Relaxed point defects in InGaO3 (R3c)

Each is one defect in a periodic cell, named by the atoms that it adds and removes. Nearby atoms may have rearranged, and its site needn't be the most stable one. Unless it was free, the lattice is the bulk crystal's, which may come from another functional.

One O vacancy (Ga16In16O47, charge +2), loosely relaxed in r2SCAN:
79
Lattice="-5.2527 -9.098 0 -10.5054 0 0 -5.2527 -3.0327 -9.1989" pbc="T T T"
Ga -15.763 -12.119 -9.194
Ga -13.128 -7.602 -9.169
Ga -7.876 -7.58 -9.181
O -16.38 -10.532 -8.25
O -9.036 -8.984 -8.303
O -14.213 -8.909 -8.25
O -11.401 -7.924 -8.274
O -13.749 -5.991 -8.276
O -8.504 -5.986 -8.267
O -11.575 -4.361 -8.269
O -6.284 -4.352 -8.289
O -14.101 -3.291 -8.301
O -8.801 -3.284 -8.274
O -16.71 -7.837 -8.249
In -18.395 -10.632 -7.614
In -15.751 -6.073 -7.574
In -10.51 -6.047 -7.602
In -13.315 -10.607 -7.494
Ga -15.822 -9.074 -6.862
Ga -13.136 -4.563 -6.879
Ga -7.889 -4.553 -6.881
Ga -10.447 -8.953 -6.79
O -9.52 -10.444 -6.065
O -12.19 -9.368 -6.073
O -17.516 -9.344 -5.973
O -12.059 -5.91 -5.987
O -6.804 -5.859 -5.964
O -14.822 -4.811 -5.964
O -9.583 -4.785 -5.978
O -12.532 -2.946 -5.989
O -7.238 -2.916 -6.034
O -14.742 -10.401 -5.909
O -15.145 -7.506 -5.945
O -9.826 -7.428 -5.95
In -13.136 -7.581 -5.285
In -10.533 -3.041 -5.293
In -5.254 -3.044 -5.29
In -7.842 -7.546 -5.243
Ga -7.879 -10.611 -4.597
Ga -15.742 -6.053 -4.581
Ga -10.492 -6.053 -4.574
Ga -7.886 -1.535 -4.551
O -13.742 -9.008 -3.679
O -8.498 -9.023 -3.662
O -11.569 -7.41 -3.69
O -11.137 -4.473 -3.673
O -5.872 -4.469 -3.652
O -8.932 -2.898 -3.701
O -3.697 -2.842 -3.695
O -11.443 -1.775 -3.674
O -6.183 -1.757 -3.681
O -6.305 -7.39 -3.636
O -14.071 -6.321 -3.628
O -8.801 -6.325 -3.637
In -15.754 -9.106 -3.068
In -10.502 -9.08 -2.979
In -7.869 -4.567 -2.973
In -13.124 -4.532 -2.995
Ga -13.133 -7.581 -2.28
Ga -7.879 -7.596 -2.26
Ga -10.493 -3.075 -2.314
Ga -5.244 -3.004 -2.311
O -9.787 -1.481 -1.48
O -12.077 -8.914 -1.365
O -9.572 -7.835 -1.352
O -12.525 -5.988 -1.35
O -9.421 -4.394 -1.367
O -4.145 -4.308 -1.377
O -12.172 -3.281 -1.364
O -6.908 -3.336 -1.352
O -4.635 -1.425 -1.369
O -6.78 -8.92 -1.307
O -14.877 -7.848 -1.324
O -7.226 -6.042 -1.299
In -5.199 -5.982 -0.823
In -10.518 -6.062 -0.687
In -7.81 -1.557 -0.701
In -2.64 -1.533 -0.699
Ga -10.412 -0.236 -0.18

One O vacancy (Ga16In16O47, charge +1, atomic moments summing to 0.6 μB), loosely relaxed in r2SCAN:
79
Lattice="-5.2527 -9.098 0 -10.5054 0 0 -5.2527 -3.0327 -9.1989" pbc="T T T"
Ga -15.754 -12.121 -9.182
Ga -13.139 -7.595 -9.172
Ga -7.883 -7.586 -9.182
O -16.392 -10.536 -8.265
O -9.023 -8.97 -8.282
O -14.202 -8.922 -8.262
O -11.416 -7.889 -8.262
O -16.709 -7.847 -8.256
O -13.759 -5.989 -8.27
O -8.51 -5.998 -8.265
O -11.583 -4.361 -8.268
O -6.306 -4.38 -8.284
O -14.106 -3.284 -8.285
O -8.804 -3.294 -8.271
In -18.393 -10.628 -7.604
In -13.075 -10.609 -7.62
In -15.761 -6.083 -7.575
In -10.512 -6.044 -7.596
Ga -15.757 -9.113 -6.884
Ga -13.138 -4.56 -6.878
Ga -7.89 -4.541 -6.881
Ga -10.463 -8.978 -6.795
O -14.667 -10.44 -5.985
O -9.492 -10.44 -6.036
O -17.472 -9.355 -5.975
O -12.171 -9.337 -5.997
O -15.141 -7.516 -5.952
O -9.832 -7.441 -5.952
O -12.062 -5.902 -5.979
O -6.809 -5.868 -5.964
O -14.825 -4.814 -5.961
O -9.582 -4.79 -5.972
O -12.519 -2.95 -5.982
O -7.228 -2.941 -5.997
In -13.138 -7.577 -5.279
In -7.84 -7.563 -5.265
In -10.507 -3.023 -5.309
In -5.249 -3.041 -5.286
Ga -18.379 -10.612 -4.597
Ga -10.496 -6.05 -4.574
Ga -5.245 -6.058 -4.581
Ga -7.881 -1.527 -4.596
O -13.755 -9.018 -3.677
O -8.509 -9.021 -3.679
O -11.57 -7.401 -3.674
O -8.801 -6.319 -3.651
O -11.137 -4.463 -3.676
O -5.874 -4.47 -3.653
O -8.936 -2.871 -3.688
O -3.691 -2.846 -3.687
O -11.432 -1.773 -3.686
O -6.188 -1.764 -3.675
O -6.311 -7.396 -3.648
O -14.071 -6.322 -3.639
In -15.758 -9.103 -3.038
In -10.512 -9.091 -2.983
In -7.876 -4.552 -2.98
In -13.129 -4.54 -2.99
Ga -13.138 -7.581 -2.279
Ga -7.887 -7.59 -2.276
Ga -10.501 -3.053 -2.307
Ga -5.256 -3.015 -2.302
O -12.082 -8.916 -1.366
O -6.807 -8.942 -1.364
O -9.58 -7.839 -1.366
O -12.522 -5.989 -1.352
O -9.435 -4.383 -1.371
O -4.173 -4.341 -1.373
O -12.191 -3.285 -1.372
O -6.931 -3.316 -1.351
O -9.839 -1.455 -1.422
O -4.64 -1.433 -1.37
O -14.872 -7.838 -1.335
O -7.244 -6.016 -1.334
In -5.237 -6.016 -0.752
In -10.512 -6.065 -0.684
In -7.848 -1.537 -0.694
In -2.648 -1.534 -0.69
Ga -10.478 -0.138 -0.106

One Ga vacancy (Ga15In16O48, charge -3), relaxed in r2SCAN:
79
Lattice="-5.2527 -9.098 0 -10.5054 0 0 -5.2527 -3.0327 -9.1989" pbc="T T T"
O -16.414 -10.538 -8.299
O -14.181 -8.945 -8.299
O -8.903 -8.9 -8.26
O -16.678 -7.811 -8.298
O -11.447 -7.789 -8.285
O -13.762 -6.033 -8.259
O -8.542 -6.019 -8.285
O -11.526 -4.387 -8.285
O -8.85 -3.262 -8.26
O -11.115 -10.39 -8.128
O -6.456 -4.43 -8.128
O -13.948 -3.376 -8.127
In -18.443 -10.648 -7.626
In -13.075 -10.649 -7.627
In -10.506 -6.065 -7.624
In -15.758 -6 -7.626
Ga -15.759 -9.099 -6.919
Ga -10.533 -9.091 -6.867
Ga -7.873 -4.577 -6.867
Ga -13.114 -4.531 -6.866
O -14.683 -10.433 -6.02
O -17.455 -9.366 -6.02
O -15.144 -7.498 -6.021
O -9.878 -7.499 -5.977
O -12.064 -5.895 -5.976
O -9.582 -4.805 -5.976
O -9.424 -10.428 -5.936
O -12.216 -9.328 -5.909
O -6.831 -5.915 -5.906
O -14.829 -4.825 -5.936
O -12.476 -2.956 -5.909
O -7.27 -2.945 -5.938
In -13.171 -7.581 -5.306
In -7.864 -7.616 -5.306
In -10.487 -3.002 -5.305
In -5.254 -3.033 -5.334
Ga -13.143 -10.595 -4.588
Ga -10.506 -6.065 -4.609
Ga -5.266 -6.084 -4.587
Ga -13.111 -1.517 -4.588
O -13.793 -9.029 -3.678
O -8.545 -9.003 -3.741
O -11.557 -7.418 -3.689
O -6.295 -7.431 -3.679
O -14.031 -6.295 -3.74
O -8.808 -6.3 -3.688
O -11.152 -4.478 -3.688
O -5.872 -4.463 -3.68
O -8.941 -2.897 -3.741
O -3.705 -2.851 -3.681
O -6.184 -1.784 -3.679
O -11.428 -1.737 -3.677
In -10.504 -9.137 -2.992
In -13.167 -4.532 -2.993
In -7.85 -4.529 -2.991
In -15.759 -9.098 -2.71
Ga -13.081 -7.566 -2.336
Ga -7.92 -7.546 -2.337
Ga -10.52 -3.086 -2.336
Ga -5.256 -3.034 -2.247
O -12.051 -8.951 -1.391
O -6.947 -8.827 -1.435
O -14.679 -7.77 -1.434
O -9.618 -7.818 -1.415
O -12.468 -5.961 -1.416
O -7.236 -5.96 -1.392
O -9.437 -4.419 -1.414
O -4.232 -4.441 -1.382
O -12.235 -3.287 -1.391
O -6.988 -3.217 -1.381
O -9.897 -1.601 -1.434
O -4.548 -1.443 -1.382
In -10.506 -6.067 -0.679
In -5.258 -6.228 -0.622
In -8.019 -1.431 -0.622
In -2.484 -1.441 -0.622
Ga -7.863 -4.54 -0.014
Ga -2.643 -4.539 -0.016
Ga -5.254 -0.02 -0.015

One Ga vacancy (Ga15In16O48, charge -2, atomic moments summing to 0.9 μB), loosely relaxed in r2SCAN:
79
Lattice="-5.2527 -9.098 0 -10.5054 0 0 -5.2527 -3.0327 -9.1989" pbc="T T T"
O -16.411 -10.54 -8.291
O -14.189 -8.932 -8.291
O -8.906 -8.892 -8.26
O -16.684 -7.82 -8.29
O -11.433 -7.785 -8.283
O -13.754 -6.027 -8.261
O -8.496 -5.98 -8.283
O -11.537 -4.381 -8.278
O -8.829 -3.275 -8.269
O -6.452 -4.485 -8.176
O -11.132 -10.386 -8.144
O -13.944 -3.381 -8.143
In -18.435 -10.634 -7.617
In -13.089 -10.629 -7.625
In -15.731 -6.063 -7.598
In -10.501 -6.06 -7.611
Ga -15.759 -9.111 -6.905
Ga -10.535 -9.093 -6.867
Ga -13.118 -4.546 -6.857
Ga -7.894 -4.55 -6.84
O -14.68 -10.444 -6.019
O -17.458 -9.364 -6.014
O -15.143 -7.51 -6.002
O -9.873 -7.494 -5.985
O -12.062 -5.9 -5.978
O -14.839 -4.823 -5.953
O -9.592 -4.801 -5.977
O -7.25 -2.948 -5.961
O -9.427 -10.432 -5.949
O -12.214 -9.33 -5.911
O -6.829 -5.902 -5.935
O -12.489 -2.958 -5.923
In -13.164 -7.589 -5.291
In -7.861 -7.608 -5.301
In -10.502 -2.999 -5.296
In -5.247 -3.03 -5.307
Ga -13.144 -10.597 -4.586
Ga -10.507 -6.065 -4.602
Ga -5.263 -6.082 -4.578
Ga -13.116 -1.512 -4.586
O -13.786 -9.03 -3.674
O -8.553 -9.004 -3.739
O -11.559 -7.412 -3.682
O -6.301 -7.425 -3.683
O -14.031 -6.288 -3.739
O -8.808 -6.301 -3.691
O -11.151 -4.475 -3.687
O -5.872 -4.465 -3.676
O -8.936 -2.902 -3.747
O -3.704 -2.848 -3.674
O -6.187 -1.786 -3.675
O -11.435 -1.739 -3.677
In -10.513 -9.131 -2.992
In -13.162 -4.531 -2.99
In -7.854 -4.534 -2.987
In -15.754 -9.096 -2.721
Ga -13.081 -7.564 -2.329
Ga -7.922 -7.542 -2.336
Ga -10.516 -3.087 -2.334
Ga -5.262 -3.041 -2.246
O -12.053 -8.946 -1.381
O -6.942 -8.833 -1.448
O -14.687 -7.763 -1.44
O -9.614 -7.825 -1.405
O -12.467 -5.957 -1.41
O -7.238 -5.961 -1.386
O -9.437 -4.416 -1.407
O -4.222 -4.425 -1.367
O -12.233 -3.281 -1.383
O -6.983 -3.229 -1.374
O -9.892 -1.596 -1.444
O -4.577 -1.445 -1.378
In -10.502 -6.068 -0.681
In -8.007 -1.448 -0.651
In -2.531 -1.435 -0.697
In -5.257 -6.217 -0.629
Ga -7.858 -4.544 -0.014
Ga -2.632 -4.542 -0.023
Ga -5.256 -0.014 -0.012

One In vacancy (Ga16In15O48, charge -3), loosely relaxed in r2SCAN:
79
Lattice="-5.2527 -9.098 0 -10.5054 0 0 -5.2527 -3.0327 -9.1989" pbc="T T T"
Ga -13.124 -7.591 -9.195
Ga -7.876 -7.571 -9.196
Ga -10.519 -3.038 -9.196
Ga -5.253 -3.033 -9.189
O -16.412 -10.533 -8.284
O -11.127 -10.516 -8.315
O -14.187 -8.947 -8.285
O -8.926 -8.919 -8.31
O -16.675 -7.816 -8.284
O -11.433 -7.845 -8.266
O -13.767 -6.006 -8.309
O -8.503 -5.979 -8.265
O -11.58 -4.375 -8.265
O -6.337 -4.377 -8.314
O -14.051 -3.303 -8.314
O -8.826 -3.274 -8.31
In -18.422 -10.63 -7.555
In -13.104 -10.641 -7.557
In -10.507 -6.068 -7.606
In -15.755 -6.03 -7.555
Ga -15.761 -9.099 -6.901
Ga -7.857 -4.499 -6.851
Ga -10.476 -9.148 -6.85
Ga -13.193 -4.556 -6.849
O -14.718 -10.415 -5.977
O -9.364 -10.367 -5.988
O -17.424 -9.347 -5.976
O -12.19 -9.335 -5.97
O -15.141 -7.539 -5.977
O -9.857 -7.487 -5.986
O -12.063 -5.919 -5.985
O -6.842 -5.887 -5.969
O -14.807 -4.912 -5.988
O -9.605 -4.796 -5.985
O -12.495 -2.981 -5.97
O -7.358 -2.925 -5.989
In -13.159 -7.59 -5.292
In -7.86 -7.602 -5.293
In -10.499 -3.007 -5.293
Ga -10.507 -6.067 -4.614
Ga -5.244 -5.918 -4.62
Ga -7.756 -1.602 -4.62
Ga -2.761 -1.583 -4.624
O -13.749 -9.041 -3.693
O -8.511 -9.006 -3.67
O -11.56 -7.409 -3.682
O -6.305 -7.388 -3.694
O -14.049 -6.325 -3.669
O -8.816 -6.312 -3.681
O -11.138 -4.478 -3.682
O -8.955 -2.87 -3.67
O -11.461 -1.772 -3.693
O -5.878 -4.572 -3.49
O -3.607 -2.805 -3.492
O -6.272 -1.724 -3.493
In -15.759 -9.101 -3.05
In -10.511 -9.111 -2.997
In -13.14 -4.544 -2.996
In -7.866 -4.55 -2.996
Ga -5.255 -3.034 -2.455
Ga -13.145 -7.587 -2.31
Ga -7.87 -7.592 -2.31
Ga -10.505 -3.021 -2.31
O -6.816 -8.946 -1.401
O -14.848 -7.826 -1.403
O -9.584 -7.827 -1.395
O -12.492 -5.988 -1.395
O -9.448 -4.385 -1.395
O -9.86 -1.429 -1.402
O -12.085 -8.884 -1.347
O -7.28 -6.023 -1.347
O -4.171 -4.347 -1.344
O -12.161 -3.294 -1.348
O -6.94 -3.317 -1.346
O -4.657 -1.437 -1.347
In -10.507 -6.067 -0.693
In -5.257 -6.034 -0.723
In -7.851 -1.531 -0.72
In -2.654 -1.536 -0.721

One In vacancy (Ga16In15O48, charge -2, atomic moments summing to 0.8 μB), loosely relaxed in r2SCAN:
79
Lattice="-5.2527 -9.098 0 -10.5054 0 0 -5.2527 -3.0327 -9.1989" pbc="T T T"
Ga -7.882 -7.576 -9.198
Ga -5.254 -3.034 -9.189
O -16.396 -10.534 -8.283
O -11.124 -10.519 -8.301
O -14.192 -8.934 -8.281
O -8.931 -8.928 -8.297
O -16.683 -7.828 -8.28
O -11.436 -7.841 -8.27
O -13.767 -5.999 -8.298
O -8.502 -5.984 -8.266
O -11.577 -4.371 -8.265
O -6.335 -4.375 -8.301
O -14.056 -3.305 -8.3
O -8.816 -3.276 -8.299
In -18.4 -10.639 -7.592
In -13.111 -10.624 -7.58
In -10.506 -6.065 -7.612
In -15.763 -6.043 -7.578
Ga -15.762 -9.101 -6.912
Ga -10.501 -9.118 -6.881
Ga -13.164 -4.553 -6.87
Ga -7.863 -4.524 -6.872
O -14.712 -10.422 -5.978
O -9.358 -10.341 -5.984
O -17.446 -9.358 -5.98
O -12.195 -9.341 -5.973
O -15.148 -7.528 -5.975
O -9.861 -7.494 -5.987
O -12.062 -5.915 -5.985
O -6.832 -5.887 -5.972
O -14.788 -4.93 -5.985
O -9.597 -4.799 -5.986
O -12.503 -2.968 -5.974
O -7.376 -2.927 -5.987
In -13.155 -7.589 -5.286
In -7.864 -7.591 -5.285
In -10.503 -3.016 -5.288
Ga -10.507 -6.067 -4.604
Ga -5.258 -5.942 -4.599
Ga -7.769 -1.578 -4.598
Ga -2.728 -1.585 -4.593
O -13.752 -9.035 -3.69
O -8.509 -9.011 -3.677
O -11.562 -7.408 -3.681
O -6.309 -7.396 -3.69
O -14.056 -6.326 -3.671
O -8.816 -6.315 -3.679
O -11.139 -4.477 -3.681
O -8.953 -2.865 -3.674
O -11.451 -1.77 -3.69
O -5.884 -4.56 -3.512
O -3.616 -2.817 -3.513
O -6.258 -1.723 -3.513
In -15.757 -9.1 -3.032
In -10.508 -9.109 -2.992
In -13.142 -4.548 -2.993
In -7.871 -4.547 -2.995
Ga -5.256 -3.033 -2.447
Ga -13.145 -7.586 -2.305
Ga -7.87 -7.593 -2.305
Ga -10.504 -3.021 -2.305
O -6.815 -8.943 -1.393
O -14.845 -7.828 -1.392
O -9.58 -7.83 -1.39
O -12.496 -5.99 -1.389
O -9.448 -4.381 -1.39
O -9.862 -1.43 -1.393
O -12.084 -8.884 -1.344
O -7.279 -6.021 -1.349
O -4.175 -4.351 -1.346
O -12.163 -3.296 -1.348
O -6.94 -3.312 -1.349
O -4.652 -1.44 -1.347
In -10.505 -6.066 -0.703
In -5.259 -6.037 -0.728
In -7.852 -1.528 -0.724
In -2.65 -1.538 -0.724
Ga -7.874 -4.55 0
Ga -5.257 -0.007 0

One interstitial O atom (Ga16In16O49, charge -2), loosely relaxed in r2SCAN:
81
Lattice="-5.2527 -9.098 0 -10.5054 0 0 -5.2527 -3.0327 -9.1989" pbc="T T T"
Ga -13.148 -7.608 -9.181
Ga -7.885 -7.494 -9.091
O -16.408 -10.539 -8.312
O -11.103 -10.509 -8.32
O -14.226 -8.964 -8.331
O -8.915 -8.942 -8.253
O -16.675 -7.843 -8.317
O -13.761 -5.989 -8.29
O -11.539 -4.401 -8.314
O -6.21 -4.328 -8.257
O -14.022 -3.292 -8.3
O -8.827 -3.244 -8.307
O -11.558 -7.9 -8.155
O -8.283 -5.858 -8.07
In -10.4 -6.12 -7.743
In -18.379 -10.633 -7.597
In -13.109 -10.607 -7.648
In -15.73 -6.078 -7.524
Ga -15.745 -9.127 -6.923
Ga -10.497 -9.11 -6.917
Ga -13.085 -4.582 -6.903
Ga -7.793 -4.569 -6.751
O -15.078 -7.588 -6.063
O -7.25 -2.877 -6.076
O -14.696 -10.464 -6.011
O -9.433 -10.453 -5.982
O -17.441 -9.377 -5.984
O -12.164 -9.404 -5.956
O -9.826 -7.515 -6.031
O -6.734 -6.007 -6.026
O -11.994 -5.915 -6.041
O -12.478 -2.969 -5.997
O -14.75 -4.795 -5.917
O -9.543 -4.804 -5.947
In -13.096 -7.627 -5.414
In -7.837 -7.587 -5.291
In -10.492 -3.045 -5.312
In -5.25 -3.02 -5.281
Ga -10.495 -6.09 -4.658
Ga -7.86 -1.556 -4.6
Ga -13.126 -1.523 -4.596
Ga -5.232 -5.925 -4.34
O -6.365 -4.419 -4.195
O -13.9 -6.48 -3.851
O -13.749 -9.086 -3.684
O -8.481 -9.017 -3.696
O -11.511 -7.449 -3.715
O -6.294 -7.399 -3.651
O -8.824 -6.35 -3.688
O -11.159 -4.491 -3.699
O -8.989 -2.846 -3.69
O -3.674 -2.842 -3.67
O -11.441 -1.769 -3.684
O -6.177 -1.803 -3.64
In -13.161 -4.608 -3.052
In -15.738 -9.101 -3.007
In -10.486 -9.13 -3.019
In -7.959 -4.552 -2.966
O -4.743 -4.969 -2.564
Ga -13.131 -7.61 -2.37
Ga -7.879 -7.577 -2.287
Ga -10.564 -3.026 -2.311
Ga -5.182 -3.099 -2.132
O -12.073 -8.922 -1.398
O -6.817 -8.926 -1.383
O -14.82 -7.831 -1.402
O -9.597 -7.809 -1.403
O -12.593 -5.968 -1.409
O -7.277 -5.982 -1.366
O -9.501 -4.366 -1.39
O -12.277 -3.287 -1.396
O -6.983 -3.307 -1.383
O -9.883 -1.446 -1.397
O -4.587 -1.373 -1.402
In -10.572 -6.063 -0.737
In -5.202 -5.955 -0.729
In -7.881 -1.519 -0.717
In -2.605 -1.5 -0.599
O -4.395 -3.887 -0.499
Ga -15.724 -9.064 -0.017
Ga -10.499 -9.092 -0.022

One interstitial O atom (Ga16In16O49, charge -1, atomic moments summing to 0.9 μB), loosely relaxed in r2SCAN:
81
Lattice="-5.2527 -9.098 0 -10.5054 0 0 -5.2527 -3.0327 -9.1989" pbc="T T T"
Ga -13.157 -7.606 -9.177
Ga -7.866 -7.525 -9.099
O -16.399 -10.533 -8.302
O -11.109 -10.512 -8.298
O -14.218 -8.955 -8.293
O -16.662 -7.846 -8.312
O -13.757 -5.987 -8.301
O -11.533 -4.4 -8.315
O -6.243 -4.318 -8.267
O -14.03 -3.288 -8.303
O -8.807 -3.253 -8.271
O -8.916 -8.945 -8.244
O -11.539 -7.892 -8.174
O -8.326 -5.883 -8.112
In -10.415 -6.12 -7.72
In -18.375 -10.634 -7.589
In -13.105 -10.609 -7.607
In -15.739 -6.058 -7.619
Ga -15.741 -9.115 -6.913
Ga -10.49 -9.12 -6.901
Ga -13.08 -4.583 -6.915
Ga -7.818 -4.554 -6.801
O -6.754 -6.014 -6.074
O -14.682 -10.451 -5.985
O -9.425 -10.455 -5.968
O -17.433 -9.369 -5.984
O -15.079 -7.537 -6.03
O -9.851 -7.516 -6.016
O -12.005 -5.916 -6.038
O -14.763 -4.807 -5.984
O -9.552 -4.804 -5.96
O -12.483 -2.973 -5.992
O -7.226 -2.923 -6.006
O -12.158 -9.408 -5.937
In -13.069 -7.619 -5.37
In -7.87 -7.593 -5.303
In -10.488 -3.045 -5.308
In -5.218 -3.045 -5.272
Ga -15.723 -6.132 -4.633
Ga -10.496 -6.068 -4.643
Ga -7.857 -1.561 -4.577
Ga -13.114 -1.513 -4.591
O -6.207 -4.573 -4.147
O -13.965 -6.426 -3.825
O -13.743 -9.069 -3.679
O -8.498 -9.015 -3.692
O -11.532 -7.421 -3.7
O -6.301 -7.439 -3.691
O -8.816 -6.337 -3.69
O -11.165 -4.486 -3.693
O -8.958 -2.876 -3.679
O -3.671 -2.822 -3.657
O -11.426 -1.776 -3.69
O -6.165 -1.828 -3.616
In -13.189 -4.584 -3.053
In -15.744 -9.109 -2.999
In -10.498 -9.107 -3.015
In -7.901 -4.566 -2.964
O -4.886 -4.832 -2.537
Ga -13.144 -7.59 -2.35
Ga -7.882 -7.583 -2.296
Ga -10.548 -3.039 -2.313
Ga -5.205 -2.99 -2.11
O -12.076 -8.907 -1.397
O -6.817 -8.921 -1.385
O -14.835 -7.808 -1.399
O -9.596 -7.806 -1.396
O -7.289 -5.993 -1.358
O -12.607 -5.949 -1.406
O -9.488 -4.372 -1.38
O -12.259 -3.292 -1.4
O -6.988 -3.292 -1.382
O -9.887 -1.445 -1.391
O -4.579 -1.343 -1.378
In -10.563 -6.066 -0.734
In -5.235 -5.968 -0.705
In -7.883 -1.507 -0.716
O -4.344 -3.938 -0.587
In -2.596 -1.503 -0.622
Ga -15.73 -9.055 -0.014
Ga -10.487 -9.081 -0.001

One interstitial Ga atom (Ga17In16O48, charge +3), loosely relaxed in r2SCAN:
81
Lattice="-5.2527 -9.098 0 -10.5054 0 0 -5.2527 -3.0327 -9.1989" pbc="T T T"
Ga -13.122 -7.597 -8.876
O -8.602 -5.978 -8.462
O -6.275 -4.489 -8.46
O -8.729 -3.226 -8.454
O -16.354 -10.562 -8.229
O -11.1 -10.593 -8.218
O -14.222 -8.935 -8.156
O -8.934 -8.914 -8.23
O -11.413 -7.884 -8.156
O -16.725 -7.848 -8.217
O -13.728 -5.973 -8.157
O -11.534 -4.349 -8.218
O -14.073 -3.314 -8.229
In -18.374 -10.63 -7.588
In -13.099 -10.621 -7.578
In -15.749 -6.105 -7.577
In -10.515 -6.069 -7.579
Ga -7.867 -4.567 -7.401
Ga -15.736 -9.136 -6.83
Ga -10.482 -9.097 -6.83
Ga -13.145 -4.563 -6.831
O -6.989 -5.876 -6.094
O -9.453 -4.682 -6.079
O -7.177 -3.142 -6.087
O -14.632 -10.494 -5.92
O -9.403 -10.402 -5.927
O -17.41 -9.42 -5.927
O -12.185 -9.402 -5.926
O -15.149 -7.508 -5.927
O -9.858 -7.459 -5.924
O -12.032 -5.884 -5.928
O -14.875 -4.843 -5.921
O -12.555 -2.974 -5.927
In -7.856 -7.666 -5.316
In -13.118 -7.599 -5.261
In -10.56 -3.025 -5.315
In -5.189 -3.007 -5.314
Ga -7.867 -4.566 -4.946
Ga -10.535 -6.092 -4.552
Ga -13.122 -1.532 -4.56
Ga -13.11 -10.587 -4.549
Ga -15.708 -6.112 -4.547
O -8.706 -6.045 -3.82
O -6.168 -4.556 -3.826
O -8.724 -3.099 -3.823
O -11.568 -7.408 -3.651
O -6.336 -7.412 -3.68
O -11.099 -4.464 -3.676
O -6.165 -1.816 -3.676
O -13.731 -9.032 -3.65
O -8.488 -9 -3.646
O -14.054 -6.35 -3.648
O -3.714 -2.882 -3.645
O -11.402 -1.809 -3.645
In -15.723 -9.105 -3.007
In -10.514 -9.095 -3.006
In -13.125 -4.589 -3.005
In -7.867 -4.564 -2.434
Ga -7.827 -7.63 -2.259
Ga -10.548 -3.068 -2.256
Ga -5.233 -2.991 -2.254
Ga -13.122 -7.596 -2.24
O -9.564 -7.765 -1.452
O -4.254 -4.432 -1.457
O -9.791 -1.498 -1.458
O -6.743 -8.951 -1.412
O -12.234 -3.346 -1.41
O -4.631 -1.392 -1.411
O -12.042 -8.924 -1.346
O -14.814 -7.87 -1.347
O -12.512 -5.996 -1.347
O -7.254 -6.107 -1.184
O -9.511 -4.325 -1.183
O -6.84 -3.261 -1.182
In -2.615 -1.531 -0.967
In -10.53 -6.091 -0.622
In -5.216 -6.106 -0.621
In -7.859 -1.496 -0.622
Ga -13.131 -4.575 -0.005
Ga -10.48 -0.018 -0.007
Ga -5.247 -0.001 -0.004

One interstitial Ga atom (Ga17In16O48, charge +1), loosely relaxed in r2SCAN:
81
Lattice="-5.2527 -9.098 0 -10.5054 0 0 -5.2527 -3.0327 -9.1989" pbc="T T T"
Ga -13.133 -7.591 -9.139
Ga -7.869 -7.582 -9.14
Ga -10.509 -3.025 -9.136
O -11.171 -10.654 -8.296
O -8.963 -8.917 -8.273
O -13.742 -5.973 -8.276
O -6.19 -4.352 -8.306
O -8.804 -3.309 -8.27
O -14.141 -3.191 -8.304
O -16.353 -10.533 -8.234
O -14.215 -8.899 -8.236
O -16.702 -7.868 -8.235
O -11.423 -7.863 -8.221
O -8.489 -5.963 -8.223
O -11.597 -4.374 -8.224
In -18.332 -10.563 -7.58
In -13.199 -10.598 -7.578
In -15.737 -6.142 -7.584
In -10.503 -6.07 -7.558
Ga -15.759 -9.101 -6.849
Ga -10.472 -9.004 -6.818
Ga -13.06 -4.633 -6.821
Ga -7.985 -4.57 -6.816
In -5.246 -3.047 -6.803
O -9.337 -10.288 -6.008
O -12.171 -9.377 -5.956
O -6.809 -5.852 -5.962
O -14.743 -4.975 -6.014
O -12.539 -2.973 -5.961
O -7.434 -2.949 -6.006
O -14.725 -10.415 -5.917
O -17.414 -9.34 -5.914
O -15.14 -7.55 -5.916
O -9.843 -7.446 -5.935
O -12.029 -5.952 -5.935
O -9.646 -4.808 -5.932
In -13.133 -7.608 -5.273
In -7.857 -7.568 -5.272
In -10.53 -3.023 -5.271
Ga -7.91 -10.594 -4.593
Ga -15.727 -6.044 -4.595
Ga -7.888 -1.551 -4.594
Ga -10.506 -6.067 -4.544
Ga -5.259 -3.013 -4.464
O -13.73 -9.031 -3.677
O -8.529 -9.005 -3.65
O -6.324 -7.367 -3.677
O -14.041 -6.303 -3.653
O -8.945 -2.885 -3.652
O -11.465 -1.792 -3.675
O -11.565 -7.416 -3.636
O -8.807 -6.309 -3.633
O -11.145 -4.471 -3.635
O -5.838 -4.528 -3.474
O -3.657 -2.784 -3.472
O -6.268 -1.769 -3.461
In -15.761 -9.096 -3.196
In -10.505 -9.081 -2.926
In -13.121 -4.554 -2.931
In -7.891 -4.557 -2.93
Ga -13.123 -7.578 -2.288
Ga -7.887 -7.574 -2.287
Ga -10.507 -3.044 -2.287
Ga -5.255 -3.034 -1.901
O -6.817 -8.969 -1.469
O -14.866 -7.809 -1.471
O -9.833 -1.419 -1.472
O -12.085 -8.905 -1.312
O -9.566 -7.836 -1.332
O -12.507 -5.994 -1.337
O -7.252 -6.011 -1.315
O -9.444 -4.369 -1.335
O -4.152 -4.381 -1.258
O -12.179 -3.279 -1.313
O -6.972 -3.314 -1.256
O -4.636 -1.405 -1.256
In -10.505 -6.067 -0.683
In -5.254 -6.086 -0.65
In -7.893 -1.503 -0.654
In -2.608 -1.51 -0.651
Ga -15.757 -9.098 -0.322
